Relaxed structures from a DFT study of these cases:
- pseudomorphic Co on Pt(100)
- Co (P63/mmc)

They can include metastable forms and reference structures, such as a clean host or a free molecule. Learned potentials proposed many of the starting structures, and made any amorphous part.

Whole layers (CoPt9, net moment 3.8 μB), relaxed in r2SCAN+rVV10 with the first 2 atoms held:
10
Lattice="2.7759 0 0 0 2.7759 0 0 0 37.7" pbc="T T F"
Pt 0 0 2
Pt 1.388 1.388 3.963
Pt 0.001 0.001 5.914
Pt 1.39 1.39 7.877
Pt 0.003 0.003 9.844
Pt 1.393 1.393 11.808
Pt 0.006 0.006 13.775
Pt 1.395 1.395 15.747
Pt 0.008 0.008 17.791
Co 1.397 1.397 19.44

Whole layers (CoPt9, net moment 2.6 μB), relaxed in PBEsol with the first 2 atoms held:
10
Lattice="2.7707 0 0 0 2.7707 0 0 0 37.6299" pbc="T T F"
Pt 0 0 1.996
Pt 1.385 1.385 3.955
Pt 0 0 5.902
Pt 1.385 1.385 7.86
Pt 0 0 9.821
Pt 1.385 1.385 11.779
Pt 0 0 13.74
Pt 1.385 1.385 15.707
Pt 0 0 17.741
Co 1.385 1.385 19.324

Whole layers (CoPt9, net moment 2.6 μB), relaxed in rev-vdW-DF2 with the first 2 atoms held:
10
Lattice="2.7964 0 0 0 2.7964 0 0 0 37.9786" pbc="T T F"
Pt 0 0 2.015
Pt 1.398 1.398 3.992
Pt 0 0 5.957
Pt 1.398 1.398 7.933
Pt 0 0 9.912
Pt 1.398 1.398 11.889
Pt 0 0 13.868
Pt 1.398 1.398 15.855
Pt 0 0 17.912
Co 1.398 1.398 19.511

Whole layers (CoPt9, net moment 2.8 μB), relaxed in RPBE with the first 2 atoms held:
10
Lattice="2.8235 0 0 0 2.8235 0 0 0 38.3462" pbc="T T F"
Pt 0 0 2.034
Pt 1.412 1.412 4.031
Pt 0 0 6.013
Pt 1.413 1.413 8.007
Pt 0.001 0.001 10.005
Pt 1.413 1.413 12
Pt 0.001 0.001 13.999
Pt 1.413 1.413 16.005
Pt 0.001 0.001 18.089
Co 1.413 1.413 19.707

Whole layers (Co2Pt9, net moment 5.9 μB), relaxed in r2SCAN+rVV10 with the first 2 atoms held:
11
Lattice="2.7759 0 0 0 2.7759 0 0 0 37.7" pbc="T T F"
Pt 0 0 2
Pt 1.388 1.388 3.963
Pt 0 0 5.914
Pt 1.388 1.387 7.878
Pt 0.001 2.775 9.845
Pt 1.389 1.387 11.809
Pt 0.002 2.774 13.772
Pt 1.39 1.386 15.744
Pt 0.002 2.773 17.766
Co 1.39 1.385 19.511
Co 0.002 2.773 20.766

Whole layers (Co2Pt9, net moment 4.1 μB), relaxed in PBEsol with the first 2 atoms held:
11
Lattice="2.7707 0 0 0 2.7707 0 0 0 37.6299" pbc="T T F"
Pt 0 0 1.996
Pt 1.385 1.385 3.955
Pt 0 0 5.902
Pt 1.385 1.385 7.86
Pt 0 0 9.822
Pt 1.386 1.385 11.782
Pt 0 2.77 13.74
Pt 1.386 1.385 15.703
Pt 0 2.77 17.698
Co 1.386 1.385 19.472
Co 0 2.77 20.739

Whole layers (Co2Pt9, net moment 4.1 μB), relaxed in rev-vdW-DF2 with the first 2 atoms held:
11
Lattice="2.7964 0 0 0 2.7964 0 0 0 37.9786" pbc="T T F"
Pt 0 0 2.015
Pt 1.398 1.398 3.992
Pt 0 0 5.956
Pt 1.398 1.398 7.933
Pt 0 2.796 9.913
Pt 1.399 1.398 11.891
Pt 0 2.796 13.866
Pt 1.399 1.398 15.849
Pt 0.001 2.796 17.866
Co 1.399 1.397 19.656
Co 0 2.796 20.934

Whole layers (Co2Pt9, net moment 4.4 μB), relaxed in RPBE with the first 2 atoms held:
11
Lattice="2.8235 0 0 0 2.8235 0 0 0 38.3462" pbc="T T F"
Pt 0 0 2.034
Pt 1.412 1.412 4.031
Pt 0 0 6.013
Pt 1.412 1.412 8.008
Pt 2.823 0 10.008
Pt 1.411 1.412 12.006
Pt 2.823 0.001 14.001
Pt 1.411 1.412 16.004
Pt 2.823 0.001 18.047
Co 1.411 1.412 19.856
Co 2.823 0.001 21.164

Whole layers (Co3Pt9, net moment 8 μB), relaxed in r2SCAN+rVV10 with the first 2 atoms held:
12
Lattice="2.7759 0 0 0 2.7759 0 0 0 37.7" pbc="T T F"
Pt 0 0 2
Pt 1.388 1.388 3.963
Pt 0.001 0 5.914
Pt 1.389 1.388 7.877
Pt 0.002 2.775 9.844
Pt 1.39 1.387 11.808
Pt 0.003 2.775 13.772
Pt 1.391 1.387 15.745
Pt 0.003 2.775 17.762
Co 1.392 1.387 19.466
Co 0.003 2.775 20.905
Co 1.392 1.387 22.207

Whole layers (Co3Pt9, net moment 6 μB), relaxed in PBEsol with the first 2 atoms held:
12
Lattice="2.7707 0 0 0 2.7707 0 0 0 37.6299" pbc="T T F"
Pt 0 0 1.996
Pt 1.385 1.385 3.955
Pt 2.769 0.001 5.902
Pt 1.382 1.387 7.86
Pt 2.766 0.002 9.822
Pt 1.379 1.387 11.781
Pt 2.764 0.002 13.74
Pt 1.379 1.388 15.707
Pt 2.764 0.003 17.709
Co 1.379 1.388 19.409
Co 2.765 0.002 20.884
Co 1.379 1.388 22.122

Whole layers (Co3Pt9, net moment 6 μB), relaxed in rev-vdW-DF2 with the first 2 atoms held:
12
Lattice="2.7964 0 0 0 2.7964 0 0 0 37.9786" pbc="T T F"
Pt 0 0 2.015
Pt 1.398 1.398 3.992
Pt 0 0 5.957
Pt 1.398 1.398 7.933
Pt 0 0 9.913
Pt 1.398 1.398 11.89
Pt 0 0 13.868
Pt 1.399 1.398 15.854
Pt 0 0 17.878
Co 1.399 1.398 19.591
Co 0 0 21.076
Co 1.398 1.398 22.326

Whole layers (Co3Pt9, net moment 6.3 μB), relaxed in RPBE with the first 2 atoms held:
12
Lattice="2.8235 0 0 0 2.8235 0 0 0 38.3462" pbc="T T F"
Pt 0 0 2.034
Pt 1.412 1.412 4.031
Pt 2.823 0 6.013
Pt 1.411 1.412 8.008
Pt 2.823 0 10.007
Pt 1.411 1.412 12.003
Pt 2.823 0 14
Pt 1.411 1.412 16.006
Pt 2.822 0 18.054
Co 1.411 1.412 19.792
Co 2.822 0 21.32
Co 1.41 1.412 22.613

Whole layers (CoPt9, net moment 3.5 μB), relaxed in r2SCAN+rVV10 with the first 2 atoms held:
10
Lattice="2.7759 0 0 0 2.7759 0 0 0 37.7" pbc="T T F"
Pt 0 0 2
Pt 1.388 1.388 3.963
Pt 0 0 5.914
Pt 1.388 1.388 7.876
Pt 0 0 9.839
Pt 1.388 1.388 11.799
Pt 0 0 13.772
Pt 1.388 1.388 15.786
Co 0.001 0.001 17.586
Pt 1.388 1.388 19.27

Whole layers (CoPt9, net moment 2.9 μB), relaxed in PBEsol with the first 2 atoms held:
10
Lattice="2.7707 0 0 0 2.7707 0 0 0 37.6299" pbc="T T F"
Pt 0 0 1.996
Pt 1.385 1.385 3.955
Pt 0 0 5.902
Pt 1.385 1.385 7.858
Pt 0 0 9.817
Pt 1.385 1.385 11.776
Pt 0 0 13.745
Pt 1.385 1.385 15.749
Co 0 0 17.484
Pt 1.385 1.385 19.135

Whole layers (CoPt9, net moment 2.9 μB), relaxed in rev-vdW-DF2 with the first 2 atoms held:
10
Lattice="2.7964 0 0 0 2.7964 0 0 0 37.9786" pbc="T T F"
Pt 0 0 2.015
Pt 1.398 1.398 3.992
Pt 0 0 5.956
Pt 1.398 1.398 7.931
Pt 0 0 9.908
Pt 1.398 1.398 11.885
Pt 0 0 13.874
Pt 1.398 1.398 15.9
Co 0 0 17.65
Pt 1.398 1.398 19.321

Whole layers (CoPt9, net moment 3 μB), relaxed in RPBE with the first 2 atoms held:
10
Lattice="2.8235 0 0 0 2.8235 0 0 0 38.3462" pbc="T T F"
Pt 0 0 2.034
Pt 1.412 1.412 4.031
Pt 0 0 6.013
Pt 1.412 1.412 8.006
Pt 0 0 10.002
Pt 1.412 1.412 11.998
Pt 0 0 14.006
Pt 1.412 1.412 16.056
Co 0 0 17.844
Pt 1.412 1.412 19.542
